Relaxed surfaces of SPb2Se2Bi2Te2 (P-3m1)

Miller indices refer to the conventional cell with roughly a = 4.2 Å, c = 16.7 Å. A slab's termination, or an adsorbate's site, needn't be the most stable one. Unless it was free, the lattice is the bulk crystal's, which may come from another functional.

A (0001) slab (2 Bi, 2 Pb, 1 S, 2 Se and 2 Te atoms), relaxed in r2SCAN+rVV10:
9
Lattice="4.2906 0 0 -2.1453 3.7157 0 0 0 28.6296" pbc="T T F"
Te 2.145 1.239 7.232
Bi 0 0 8.977
Se 0 2.477 10.851
Pb 2.145 1.239 12.636
S 0 0 14.315
Pb 0 2.477 15.994
Se 2.145 1.239 17.778
Bi 0 0 19.652
Te 0 2.477 21.398
